Relaxed surfaces of W18O55 (P-1)

Miller indices refer to the conventional cell with roughly a = 11.9 Å, b = 7.5 Å, c = 11.7 Å, alpha = 90.0°, beta = 90.0°, gamma = 108.4°. A slab's termination, or an adsorbate's site, needn't be the most stable one. Unless it was free, the lattice is the bulk crystal's, which may come from another functional.

A (001) slab (55 O and 18 W atoms), relaxed in r2SCAN with the first 31 atoms held:
73
Lattice="7.5217 0 0 3.6215 11.4598 0 0 0 26.5805" pbc="T T F"
O 3.689 5.829 10.042
O 3.638 9.383 10.048
O 7.451 9.7 10.038
O 3.709 1.958 10.148
O 7.452 2.082 10.089
O 7.441 5.83 10.118
O 4.091 11.244 11.613
W 7.581 2.236 11.836
W 3.691 5.735 11.794
W 7.345 9.708 11.786
O 3.765 0.12 12.041
O 3.633 3.928 12.026
O 7.473 4.028 12.02
O 5.576 5.85 12.041
O 9.337 5.85 12.041
O 5.592 9.458 11.98
O 9.311 9.649 12.021
O 1.841 2.051 12.061
O 5.56 2.242 12.102
O 3.68 7.672 12.062
O 7.519 7.772 12.056
W 3.572 9.464 12.246
W 3.807 1.992 12.296
W 7.461 5.965 12.288
O 7.062 0.456 12.468
O 7.443 9.742 13.934
O 3.701 2 14.044
O 7.514 2.317 14.034
O 3.711 5.87 13.964
O 7.463 5.871 14.04
O 3.7 9.618 13.992
O 3.672 5.661 6.034
O 7.383 9.599 6.012
O 7.462 1.895 6.124
W 3.713 5.853 7.706
W 7.431 9.697 7.691
W 7.507 2.051 7.803
O 3.629 7.696 7.827
O 3.717 0.082 7.927
O 9.308 9.565 7.911
O 1.86 1.918 8.037
O 7.432 3.903 7.968
O 5.589 5.745 7.97
O 9.272 5.75 8.005
O 7.392 7.652 8.026
O 5.472 9.564 7.962
O 5.551 1.923 8.065
O 3.669 3.803 8.069
O 11.103 11.452 8.164
W 3.661 9.64 8.348
W 3.74 2.023 8.419
W 7.466 5.865 8.39
W 7.49 2.06 15.733
W 3.687 5.835 15.691
W 7.413 9.677 15.663
O 7.571 0.247 15.917
O 7.484 7.897 16.013
O 5.601 9.776 16.017
O 9.293 9.78 16.044
O 5.68 2.135 16.12
O 3.76 4.047 16.056
O 1.88 5.95 16.077
O 5.563 5.955 16.111
O 3.72 7.796 16.114
O 3.813 0.157 16.153
O 1.844 2.134 16.171
O 7.523 4.005 16.255
W 3.646 9.649 16.279
W 3.721 2.003 16.39
W 7.439 5.847 16.376
O 7.48 6.039 18.049
O 3.691 9.805 17.957
O 3.769 2.101 18.07

A (001) slab (55 O and 18 W atoms), relaxed in r2SCAN with the first 21 atoms held:
73
Lattice="7.5217 0 0 3.6215 11.4598 0 0 0 26.5805" pbc="T T F"
O 3.672 5.661 6.033
O 7.383 9.599 6.011
O 7.462 1.895 6.124
W 3.713 5.853 7.706
W 7.431 9.697 7.691
W 7.507 2.051 7.802
O 3.629 7.696 7.827
O 3.717 0.082 7.927
O 9.308 9.565 7.911
O 1.86 1.918 8.037
O 7.432 3.903 7.968
O 5.589 5.745 7.97
O 9.272 5.75 8.005
O 7.392 7.652 8.026
O 5.472 9.564 7.961
O 5.551 1.923 8.064
O 3.669 3.803 8.069
O 11.103 11.452 8.164
W 3.661 9.64 8.348
W 3.74 2.023 8.419
W 7.466 5.865 8.39
O 3.691 5.802 10.03
O 3.627 9.373 10.048
O 7.459 9.698 10.014
O 3.721 1.961 10.148
O 7.458 2.087 10.078
O 7.436 5.855 10.114
W 7.378 9.705 11.745
O 4.154 11.227 11.673
W 7.57 2.259 11.806
W 3.625 5.734 11.764
O 7.454 4.055 12.036
O 9.329 5.835 12.043
O 5.616 9.437 11.986
O 3.759 0.121 12.07
O 1.843 2.08 12.075
O 5.565 2.223 12.144
O 3.667 3.93 12.054
O 5.568 5.889 12.1
O 3.677 7.665 12.104
O 7.557 7.782 12.071
O 9.334 9.677 12.054
W 3.605 9.464 12.324
W 3.798 1.997 12.382
W 7.396 5.981 12.376
O 7.096 0.48 12.458
O 3.684 5.841 14.031
O 7.432 9.735 13.977
O 3.709 2.02 14.113
O 7.538 2.355 14.071
O 7.455 5.923 14.109
O 3.718 9.631 14.05
W 7.416 9.692 15.703
W 7.5 2.084 15.768
W 3.675 5.843 15.754
O 7.573 0.269 15.953
O 3.758 4.059 16.143
O 7.482 7.913 16.088
O 5.599 9.795 16.072
O 9.298 9.799 16.077
O 3.816 0.173 16.2
O 1.852 2.151 16.231
O 5.684 2.153 16.163
O 5.56 5.972 16.175
O 9.395 5.968 16.155
O 3.718 7.818 16.164
O 7.523 4.029 16.306
W 3.651 9.668 16.342
W 3.731 2.016 16.466
W 7.429 5.871 16.462
O 3.681 9.827 18.02
O 3.784 2.092 18.146
O 7.462 6.044 18.136

A (001) slab with OH added as an adsorbate (1 H, 56 O and 18 W atoms, net moment 1 μB), relaxed in r2SCAN with the first 21 atoms held:
75
Lattice="7.5217 0 0 3.6215 11.4598 0 0 0 26.5805" pbc="T T F"
O 3.672 5.661 6.033
O 7.383 9.599 6.011
O 7.462 1.895 6.124
W 3.713 5.853 7.706
W 7.431 9.697 7.691
W 7.507 2.051 7.802
O 3.629 7.696 7.827
O 3.717 0.082 7.927
O 9.308 9.565 7.911
O 1.86 1.918 8.037
O 7.432 3.903 7.968
O 5.589 5.745 7.97
O 9.272 5.75 8.005
O 7.392 7.652 8.026
O 5.472 9.564 7.961
O 5.551 1.923 8.064
O 3.669 3.803 8.069
O 11.103 11.452 8.164
W 3.661 9.64 8.348
W 3.74 2.023 8.419
W 7.466 5.865 8.39
O 3.687 5.79 10.019
O 3.627 9.379 10.049
O 7.457 9.712 10
O 3.725 1.959 10.148
O 7.455 2.09 10.106
O 7.436 5.849 10.113
W 7.374 9.701 11.731
O 4.181 11.22 11.682
W 7.572 2.268 11.836
W 3.621 5.728 11.753
O 9.326 5.803 12.035
O 7.59 7.787 12.03
O 5.616 9.409 11.968
O 9.332 9.704 12.045
O 3.733 0.118 12.073
O 1.851 2.109 12.078
O 3.7 3.926 12.051
O 7.421 4.065 12.053
O 5.566 5.927 12.085
O 3.642 7.662 12.074
O 5.566 2.191 12.161
W 3.599 9.46 12.309
W 3.797 1.989 12.382
W 7.391 5.991 12.361
O 7.145 0.472 12.489
O 3.683 5.839 14.01
O 3.721 9.588 14.039
O 7.419 9.713 13.964
O 3.702 2.012 14.12
O 7.546 2.354 14.079
O 7.448 5.977 14.095
W 3.668 5.828 15.733
W 7.404 9.677 15.689
W 7.478 2.02 15.788
O 7.56 0.221 15.854
O 5.663 2.132 16.139
O 1.881 2.168 16.138
O 3.774 4.046 16.121
O 9.395 5.956 16.133
O 7.482 7.914 16.098
O 5.591 9.788 16.056
O 9.287 9.797 16.053
O 3.811 0.165 16.205
O 7.49 4.067 16.182
O 5.538 5.998 16.167
O 3.697 7.803 16.167
W 3.637 9.64 16.319
W 3.77 2 16.44
W 7.412 5.862 16.424
O 7.995 2.023 17.869
O 3.669 9.838 17.993
O 3.754 2.107 18.124
O 7.47 5.966 18.111
H 8.192 2.918 18.194

A (001) slab with O added as an adsorbate (56 O and 18 W atoms), relaxed in r2SCAN with the first 21 atoms held:
74
Lattice="7.5217 0 0 3.6215 11.4598 0 0 0 26.5805" pbc="T T F"
O 3.672 5.661 6.033
O 7.383 9.599 6.011
O 7.462 1.895 6.124
W 3.713 5.853 7.706
W 7.431 9.697 7.691
W 7.507 2.051 7.802
O 3.629 7.696 7.827
O 3.717 0.082 7.927
O 9.308 9.565 7.911
O 1.86 1.918 8.037
O 7.432 3.903 7.968
O 5.589 5.745 7.97
O 9.272 5.75 8.005
O 7.392 7.652 8.026
O 5.472 9.564 7.961
O 5.551 1.923 8.064
O 3.669 3.803 8.069
O 11.103 11.452 8.164
W 3.661 9.64 8.348
W 3.74 2.023 8.419
W 7.466 5.865 8.39
O 3.683 5.775 10.018
O 3.624 9.388 10.05
O 7.446 9.718 9.995
O 3.749 1.957 10.149
O 7.408 2.075 10.12
O 7.434 5.847 10.113
W 7.357 9.687 11.727
O 4.247 11.202 11.694
W 7.565 2.277 11.846
W 3.61 5.722 11.753
O 1.857 2.184 12.002
O 7.32 4.068 12.047
O 9.316 5.721 12.027
O 3.551 7.661 12.045
O 7.659 7.786 12.009
O 5.612 9.332 11.958
O 9.326 9.773 12.035
O 3.66 0.111 12.079
O 3.777 3.925 12.06
O 5.556 6.012 12.081
O 5.559 2.105 12.237
W 7.379 5.997 12.349
W 3.579 9.459 12.291
W 3.778 1.975 12.39
O 7.252 0.469 12.534
O 7.409 9.7 13.948
O 3.671 5.857 14.003
O 3.712 9.549 14.024
O 3.601 2.015 14.129
O 7.656 2.402 14.057
O 7.443 5.995 14.081
O 0.071 0.215 15.738
W 3.663 5.823 15.727
W 7.393 9.67 15.674
W 7.458 2.005 15.753
O 5.576 9.75 16.032
O 9.269 9.871 16.027
O 5.67 2.058 16.093
O 3.856 4.035 16.088
O 7.36 4.074 16.128
O 1.866 5.879 16.128
O 7.52 7.924 16.088
O 3.737 0.185 16.198
O 1.886 2.331 16.213
O 5.513 6.078 16.154
O 3.616 7.807 16.174
W 3.618 9.639 16.282
W 3.82 2.007 16.435
W 7.389 5.848 16.409
O 1.038 2.114 17.393
O 3.659 9.894 17.949
O 3.824 2.107 18.113
O 7.447 5.957 18.092

A (001) slab with O added as an adsorbate (56 O and 18 W atoms), relaxed in r2SCAN with the first 21 atoms held:
74
Lattice="7.5217 0 0 3.6215 11.4598 0 0 0 26.5805" pbc="T T F"
O 3.672 5.661 6.033
O 7.383 9.599 6.011
O 7.462 1.895 6.124
W 3.713 5.853 7.706
W 7.431 9.697 7.691
W 7.507 2.051 7.802
O 3.629 7.696 7.827
O 3.717 0.082 7.927
O 9.308 9.565 7.911
O 1.86 1.918 8.037
O 7.432 3.903 7.968
O 5.589 5.745 7.97
O 9.272 5.75 8.005
O 7.392 7.652 8.026
O 5.472 9.564 7.961
O 5.551 1.923 8.064
O 3.669 3.803 8.069
O 11.103 11.452 8.164
W 3.661 9.64 8.348
W 3.74 2.023 8.419
W 7.466 5.865 8.39
O 3.684 5.807 10.022
O 3.623 9.376 10.047
O 7.455 9.682 9.996
O 3.735 1.963 10.147
O 7.435 2.095 10.118
O 7.433 5.854 10.115
W 7.368 9.692 11.727
O 4.26 11.192 11.663
W 7.563 2.278 11.847
W 3.615 5.736 11.754
O 3.675 0.109 12.037
O 1.849 2.176 12.028
O 3.772 3.936 12.036
O 9.319 5.741 12.044
O 5.624 9.337 11.97
O 9.331 9.755 12.041
O 7.343 4.074 12.07
O 5.562 6.003 12.104
O 3.573 7.669 12.083
O 7.651 7.782 12.073
O 5.573 2.118 12.182
W 3.591 9.472 12.309
W 3.79 1.983 12.351
W 7.384 5.991 12.387
O 7.241 0.45 12.479
O 3.663 5.834 14.018
O 3.727 9.593 14.04
O 7.417 9.764 13.958
O 3.652 2.013 14.074
O 7.601 2.332 14.089
O 7.438 5.953 14.13
W 3.659 5.855 15.736
W 7.427 9.822 15.68
W 7.457 1.957 15.794
O 7.53 0.163 15.97
O 5.605 2.04 15.951
O 9.284 9.733 16.034
O 3.801 0.135 16.126
O 1.888 2.007 16.122
O 3.729 4.036 16.135
O 3.658 7.772 16.142
O 5.578 9.726 16.066
O 7.401 4.122 16.167
O 5.501 6.02 16.156
O 9.368 5.957 16.155
O 7.452 7.95 16.186
W 3.665 9.614 16.334
W 3.706 2.105 16.392
W 7.411 6.103 16.445
O 7.53 3.235 17.301
O 3.663 9.741 18.015
O 3.805 2.084 18.074
O 7.43 6.02 18.122

A (001) slab with O added as an adsorbate (56 O and 18 W atoms, net moment 2 μB), relaxed in r2SCAN with the first 21 atoms held:
74
Lattice="7.5217 0 0 3.6215 11.4598 0 0 0 26.5805" pbc="T T F"
O 3.672 5.661 6.033
O 7.383 9.599 6.011
O 7.462 1.895 6.124
W 3.713 5.853 7.706
W 7.431 9.697 7.691
W 7.507 2.051 7.802
O 3.629 7.696 7.827
O 3.717 0.082 7.927
O 9.308 9.565 7.911
O 1.86 1.918 8.037
O 7.432 3.903 7.968
O 5.589 5.745 7.97
O 9.272 5.75 8.005
O 7.392 7.652 8.026
O 5.472 9.564 7.961
O 5.551 1.923 8.064
O 3.669 3.803 8.069
O 11.103 11.452 8.164
W 3.661 9.64 8.348
W 3.74 2.023 8.419
W 7.466 5.865 8.39
O 3.688 5.799 10.023
O 3.626 9.379 10.049
O 7.452 9.696 9.996
O 3.727 1.958 10.147
O 7.455 2.084 10.109
O 7.436 5.854 10.114
W 7.37 9.688 11.728
O 4.265 11.195 11.684
W 7.57 2.277 11.839
W 3.619 5.728 11.756
O 3.775 3.929 12.046
O 7.348 4.072 12.047
O 9.326 5.737 12.038
O 7.658 7.784 12.045
O 5.625 9.339 11.973
O 9.335 9.756 12.039
O 3.679 0.106 12.058
O 1.855 2.172 12.055
O 5.566 6.001 12.095
O 3.577 7.665 12.084
O 5.574 2.115 12.159
W 3.593 9.467 12.311
W 3.797 1.978 12.366
W 7.389 5.992 12.366
O 7.238 0.456 12.489
O 3.679 5.828 14.018
O 3.722 9.591 14.043
O 7.428 9.728 13.966
O 3.692 2.003 14.097
O 7.552 2.35 14.067
O 7.448 5.965 14.103
W 3.657 5.821 15.739
W 7.408 9.722 15.688
W 7.48 2.007 15.779
O 7.56 0.208 15.917
O 5.594 9.758 16.049
O 5.646 2.111 16.073
O 3.754 4.033 16.126
O 7.519 4.088 16.143
O 9.394 5.966 16.141
O 7.48 7.911 16.118
O 9.296 9.756 16.055
O 3.819 0.138 16.171
O 1.874 2.1 16.159
O 5.539 5.976 16.179
O 3.712 7.78 16.162
W 3.642 9.62 16.323
W 3.723 2.017 16.427
W 7.403 5.955 16.435
O 7.574 2.7 17.763
O 3.678 9.798 18
O 3.784 2.081 18.109
O 7.457 5.994 18.117

A (001) slab with O2H added as an adsorbate (1 H, 57 O and 18 W atoms, net moment 1 μB), relaxed in r2SCAN with the first 21 atoms held:
76
Lattice="7.5217 0 0 3.6215 11.4598 0 0 0 26.5805" pbc="T T F"
O 3.672 5.661 6.033
O 7.383 9.599 6.011
O 7.462 1.895 6.124
W 3.713 5.853 7.706
W 7.431 9.697 7.691
W 7.507 2.051 7.802
O 3.629 7.696 7.827
O 3.717 0.082 7.927
O 9.308 9.565 7.911
O 1.86 1.918 8.037
O 7.432 3.903 7.968
O 5.589 5.745 7.97
O 9.272 5.75 8.005
O 7.392 7.652 8.026
O 5.472 9.564 7.961
O 5.551 1.923 8.064
O 3.669 3.803 8.069
O 11.103 11.452 8.164
W 3.661 9.64 8.348
W 3.74 2.023 8.419
W 7.466 5.865 8.39
O 3.692 5.79 10.027
O 7.452 9.688 10.002
O 3.724 1.96 10.148
O 7.454 2.068 10.099
O 7.437 5.855 10.114
O 3.626 9.389 10.051
W 7.365 9.686 11.734
O 4.263 11.2 11.705
W 7.566 2.268 11.826
W 3.625 5.727 11.761
O 7.342 4.059 12.033
O 9.327 5.726 12.039
O 5.62 9.33 11.973
O 9.334 9.762 12.044
O 3.671 0.102 12.055
O 5.572 2.103 12.146
O 1.851 2.172 12.057
O 3.78 3.927 12.059
O 5.569 5.999 12.099
O 3.57 7.665 12.072
O 7.661 7.778 12.058
W 3.589 9.465 12.313
W 3.795 1.977 12.366
W 7.395 5.986 12.369
O 7.247 0.464 12.52
O 3.68 5.863 14.018
O 3.717 9.584 14.046
O 7.42 9.721 13.959
O 3.698 2 14.096
O 7.536 2.373 14.074
O 7.456 5.934 14.104
W 3.671 5.84 15.74
W 7.402 9.684 15.684
W 7.491 2.062 15.778
O 7.562 0.24 15.885
O 5.649 2.144 16.083
O 3.751 4.058 16.112
O 9.39 5.97 16.147
O 7.475 7.913 16.086
O 5.587 9.787 16.054
O 9.29 9.79 16.055
O 3.809 0.156 16.19
O 1.865 2.138 16.156
O 5.549 5.979 16.164
O 3.707 7.814 16.183
O 7.51 4.039 16.278
W 3.637 9.662 16.317
W 3.728 2.005 16.419
W 7.424 5.865 16.447
O 3.667 9.86 18
O 7.386 1.943 18.128
O 3.774 2.098 18.107
O 7.458 6.032 18.127
O 0.854 1.227 18.628
H 0.659 1.176 19.584

A (001) slab with O2H added as an adsorbate (1 H, 57 O and 18 W atoms, net moment 1 μB), relaxed in r2SCAN with the first 21 atoms held:
76
Lattice="7.5217 0 0 3.6215 11.4598 0 0 0 26.5805" pbc="T T F"
O 3.672 5.661 6.033
O 7.383 9.599 6.011
O 7.462 1.895 6.124
W 3.713 5.853 7.706
W 7.431 9.697 7.691
W 7.507 2.051 7.802
O 3.629 7.696 7.827
O 3.717 0.082 7.927
O 9.308 9.565 7.911
O 1.86 1.918 8.037
O 7.432 3.903 7.968
O 5.589 5.745 7.97
O 9.272 5.75 8.005
O 7.392 7.652 8.026
O 5.472 9.564 7.961
O 5.551 1.923 8.064
O 3.669 3.803 8.069
O 11.103 11.452 8.164
W 3.661 9.64 8.348
W 3.74 2.023 8.419
W 7.466 5.865 8.39
O 3.707 5.79 10.026
O 7.418 9.688 10.001
O 3.714 1.961 10.147
O 7.435 2.061 10.099
O 7.458 5.855 10.114
O 3.627 9.389 10.051
W 7.334 9.688 11.734
O 4.239 11.2 11.72
W 7.534 2.27 11.826
W 3.775 5.737 11.76
O 7.313 4.062 12.025
O 5.583 5.982 12.043
O 5.593 9.329 11.986
O 9.309 9.765 12.02
O 3.639 0.104 12.054
O 5.544 2.104 12.141
O 1.823 2.174 12.059
O 3.756 3.93 12.059
O 1.824 5.728 12.102
O 3.537 7.66 12.066
O 7.638 7.781 12.055
W 3.558 9.462 12.307
W 3.764 1.979 12.366
W 7.545 5.975 12.371
O 7.226 0.467 12.537
O 3.723 5.874 14.024
O 3.673 9.571 14.043
O 7.435 9.723 13.952
O 3.678 2.001 14.096
O 7.5 2.401 14.071
O 7.466 5.934 14.105
W 3.693 5.846 15.746
W 7.395 9.69 15.677
O 7.554 0.243 15.836
W 7.468 2.07 15.773
O 5.578 9.791 16.02
O 1.852 2.148 16.144
O 5.64 2.146 16.1
O 3.752 4.064 16.111
O 9.399 5.979 16.139
O 7.474 7.922 16.086
O 9.282 9.797 16.071
O 3.797 0.158 16.192
O 5.558 5.987 16.18
O 3.708 7.827 16.198
O 7.512 4.043 16.291
W 3.629 9.674 16.303
W 3.703 2.009 16.424
W 7.445 5.868 16.451
O 3.684 9.918 17.985
O 7.647 1.672 18.09
O 3.737 2.104 18.109
O 7.484 6.045 18.128
O 6.608 1.006 18.555
H 6.974 0.472 19.288

A (001) slab with O2H added as an adsorbate (1 H, 57 O and 18 W atoms, net moment 1 μB), relaxed in r2SCAN with the first 21 atoms held:
76
Lattice="7.5217 0 0 3.6215 11.4598 0 0 0 26.5805" pbc="T T F"
O 3.672 5.661 6.033
O 7.383 9.599 6.011
O 7.462 1.895 6.124
W 3.713 5.853 7.706
W 7.431 9.697 7.691
W 7.507 2.051 7.802
O 3.629 7.696 7.827
O 3.717 0.082 7.927
O 9.308 9.565 7.911
O 1.86 1.918 8.037
O 7.432 3.903 7.968
O 5.589 5.745 7.97
O 9.272 5.75 8.005
O 7.392 7.652 8.026
O 5.472 9.564 7.961
O 5.551 1.923 8.064
O 3.669 3.803 8.069
O 11.103 11.452 8.164
W 3.661 9.64 8.348
W 3.74 2.023 8.419
W 7.466 5.865 8.39
O 3.693 5.791 10.031
O 7.45 9.687 9.992
O 3.725 1.962 10.147
O 7.452 2.07 10.105
O 7.437 5.853 10.113
O 3.627 9.387 10.051
W 7.362 9.678 11.725
O 4.27 11.199 11.698
W 7.566 2.273 11.833
W 3.626 5.723 11.765
O 3.665 0.098 12.047
O 7.336 4.066 12.035
O 9.329 5.723 12.043
O 7.669 7.779 12.039
O 5.618 9.324 11.966
O 9.336 9.771 12.032
O 5.572 2.097 12.149
O 1.853 2.183 12.052
O 3.788 3.928 12.061
O 5.569 6.01 12.1
O 3.563 7.67 12.076
W 3.586 9.468 12.303
W 3.794 1.967 12.362
W 7.395 5.987 12.369
O 7.265 0.463 12.527
O 7.429 9.707 13.936
O 3.684 5.865 14.026
O 3.714 9.59 14.045
O 3.691 1.983 14.091
O 7.538 2.388 14.072
O 7.458 5.951 14.102
W 3.677 5.818 15.749
W 7.395 9.682 15.662
W 7.478 2.069 15.781
O 7.556 0.257 15.863
O 5.58 9.781 15.992
O 9.3 9.775 16.008
O 5.639 2.146 16.064
O 3.746 4.045 16.104
O 7.475 7.918 16.095
O 3.816 0.13 16.19
O 1.871 2.126 16.154
O 5.546 5.98 16.174
O 9.4 5.979 16.159
O 3.711 7.821 16.215
O 7.517 4.052 16.263
W 3.631 9.647 16.257
W 3.719 1.986 16.42
W 7.429 5.869 16.455
O 3.682 9.993 17.936
O 3.779 2.078 18.103
O 7.475 2.078 18.108
O 7.459 6.029 18.132
H 7.564 0.184 18.349
O 7.536 1.029 18.894

A (001) slab with OH added as an adsorbate (1 H, 56 O and 18 W atoms, net moment 1 μB), relaxed in r2SCAN with the first 21 atoms held:
75
Lattice="7.5217 0 0 3.6215 11.4598 0 0 0 26.5805" pbc="T T F"
O 3.672 5.661 6.033
O 7.383 9.599 6.011
O 7.462 1.895 6.124
W 3.713 5.853 7.706
W 7.431 9.697 7.691
W 7.507 2.051 7.802
O 3.629 7.696 7.827
O 3.717 0.082 7.927
O 9.308 9.565 7.911
O 1.86 1.918 8.037
O 7.432 3.903 7.968
O 5.589 5.745 7.97
O 9.272 5.75 8.005
O 7.392 7.652 8.026
O 5.472 9.564 7.961
O 5.551 1.923 8.064
O 3.669 3.803 8.069
O 11.103 11.452 8.164
W 3.661 9.64 8.348
W 3.74 2.023 8.419
W 7.466 5.865 8.39
O 3.626 9.367 10.047
O 7.46 9.682 9.997
O 3.721 1.967 10.147
O 7.451 2.094 10.071
O 3.688 5.799 10.059
O 7.438 5.855 10.115
O 4.157 11.233 11.643
W 7.373 9.701 11.729
W 7.566 2.261 11.798
W 3.624 5.734 11.797
O 3.745 0.114 12.04
O 7.438 4.055 12.036
O 5.612 9.429 11.96
O 9.328 9.684 12.036
O 1.839 2.089 12.064
O 5.562 2.211 12.145
O 3.674 3.924 12.081
O 9.323 5.821 12.067
O 5.571 5.901 12.107
O 3.661 7.672 12.113
O 7.563 7.778 12.075
W 3.601 9.473 12.301
O 7.102 0.477 12.439
W 3.794 1.989 12.374
W 7.394 5.981 12.381
O 3.692 5.848 14.036
O 3.724 9.679 14.023
O 7.422 9.732 13.952
O 3.698 1.966 14.105
O 7.537 2.348 14.065
O 7.446 5.913 14.121
W 7.406 9.676 15.678
W 7.489 2.066 15.759
W 3.659 5.786 15.781
O 7.572 0.261 15.945
O 3.742 3.997 16.035
O 3.686 7.843 16.026
O 5.599 9.776 16.045
O 5.675 2.137 16.146
O 9.378 5.946 16.145
O 5.588 5.984 16.091
O 7.5 7.9 16.069
O 9.284 9.818 16.05
O 3.798 0.149 16.208
O 1.838 2.139 16.233
O 7.517 4.02 16.315
W 3.633 9.649 16.29
W 3.716 1.983 16.449
W 7.471 5.854 16.441
O 4.206 5.937 17.861
O 3.687 9.73 17.981
O 3.783 2.098 18.127
O 7.437 6.057 18.116
H 4.382 6.855 18.129

A (001) slab with O added as an adsorbate (56 O and 18 W atoms), relaxed in r2SCAN with the first 21 atoms held:
74
Lattice="7.5217 0 0 3.6215 11.4598 0 0 0 26.5805" pbc="T T F"
O 3.672 5.661 6.033
O 7.383 9.599 6.011
O 7.462 1.895 6.124
W 3.713 5.853 7.706
W 7.431 9.697 7.691
W 7.507 2.051 7.802
O 3.629 7.696 7.827
O 3.717 0.082 7.927
O 9.308 9.565 7.911
O 1.86 1.918 8.037
O 7.432 3.903 7.968
O 5.589 5.745 7.97
O 9.272 5.75 8.005
O 7.392 7.652 8.026
O 5.472 9.564 7.961
O 5.551 1.923 8.064
O 3.669 3.803 8.069
O 11.103 11.452 8.164
W 3.661 9.64 8.348
W 3.74 2.023 8.419
W 7.466 5.865 8.39
O 7.447 9.673 9.99
O 3.722 1.955 10.147
O 7.442 2.019 10.074
O 3.703 5.79 10.069
O 7.438 5.864 10.112
O 3.628 9.401 10.055
W 7.352 9.672 11.722
W 7.557 2.256 11.793
W 3.63 5.709 11.808
O 4.27 11.207 11.758
O 3.648 0.088 12.042
O 1.84 2.179 12.041
O 7.319 4.043 11.962
O 1.805 5.699 12.039
O 5.608 9.316 11.964
O 9.331 9.778 12.036
O 5.566 2.075 12.145
O 3.787 3.902 12.065
O 5.571 6.004 12.106
O 3.547 7.666 12.094
O 7.67 7.772 12.056
W 7.4 5.973 12.342
W 3.575 9.456 12.32
W 3.786 1.961 12.364
O 7.268 0.483 12.582
O 7.419 9.708 13.936
O 3.686 5.81 14.034
O 3.677 1.967 14.096
O 7.52 2.473 14.061
O 7.476 5.876 14.068
O 3.693 9.587 14.063
W 7.414 9.669 15.657
W 7.475 2.231 15.758
W 3.639 5.699 15.792
O 7.55 0.287 15.975
O 5.612 5.806 15.997
O 9.318 5.821 16.028
O 3.635 7.89 16.027
O 7.46 7.858 16.039
O 5.591 9.771 16.038
O 9.248 9.817 16.036
O 5.65 2.079 16.108
O 3.764 0.104 16.161
O 1.828 2.078 16.189
O 3.726 3.942 16.163
W 3.648 9.905 16.281
W 3.704 1.926 16.443
O 7.51 3.961 16.362
W 7.406 5.934 16.396
O 3.762 7.062 17.209
O 3.661 9.835 17.962
O 3.762 1.975 18.125
O 7.398 6.08 18.075

A (001) slab with O added as an adsorbate (56 O and 18 W atoms, net moment 2 μB), relaxed in r2SCAN with the first 21 atoms held:
74
Lattice="7.5217 0 0 3.6215 11.4598 0 0 0 26.5805" pbc="T T F"
O 3.672 5.661 6.033
O 7.383 9.599 6.011
O 7.462 1.895 6.124
W 3.713 5.853 7.706
W 7.431 9.697 7.691
W 7.507 2.051 7.802
O 3.629 7.696 7.827
O 3.717 0.082 7.927
O 9.308 9.565 7.911
O 1.86 1.918 8.037
O 7.432 3.903 7.968
O 5.589 5.745 7.97
O 9.272 5.75 8.005
O 7.392 7.652 8.026
O 5.472 9.564 7.961
O 5.551 1.923 8.064
O 3.669 3.803 8.069
O 11.103 11.452 8.164
W 3.661 9.64 8.348
W 3.74 2.023 8.419
W 7.466 5.865 8.39
O 7.447 9.678 9.997
O 3.724 1.96 10.147
O 7.446 2.057 10.072
O 3.697 5.794 10.061
O 7.439 5.858 10.114
O 3.626 9.387 10.051
W 7.361 9.682 11.729
O 4.258 11.209 11.697
W 7.56 2.262 11.794
W 3.626 5.723 11.8
O 3.668 0.098 12.049
O 1.842 2.164 12.045
O 7.342 4.049 12.007
O 9.324 5.726 12.05
O 5.615 9.336 11.97
O 9.329 9.76 12.032
O 5.567 2.106 12.147
O 3.767 3.916 12.075
O 5.573 5.99 12.104
O 3.569 7.673 12.093
O 7.652 7.775 12.067
W 3.585 9.469 12.305
W 3.789 1.972 12.369
W 7.397 5.98 12.365
O 7.233 0.471 12.509
O 3.69 5.844 14.021
O 3.71 9.629 14.038
O 7.421 9.713 13.955
O 3.685 1.974 14.101
O 7.536 2.391 14.064
O 7.462 5.895 14.097
W 7.392 9.662 15.678
W 7.485 2.126 15.758
W 3.657 5.769 15.775
O 7.566 0.263 15.949
O 3.713 7.869 16.007
O 5.597 9.79 16.048
O 5.67 2.115 16.123
O 3.743 3.991 16.095
O 5.585 5.914 16.093
O 9.359 5.918 16.095
O 7.475 7.879 16.062
O 9.273 9.798 16.067
O 3.806 0.132 16.189
O 1.841 2.106 16.219
O 7.522 3.988 16.319
W 3.621 9.763 16.298
W 3.713 1.962 16.444
W 7.422 5.87 16.433
O 3.796 6.577 17.707
O 3.674 9.802 17.982
O 3.785 2.055 18.123
O 7.441 6.049 18.107
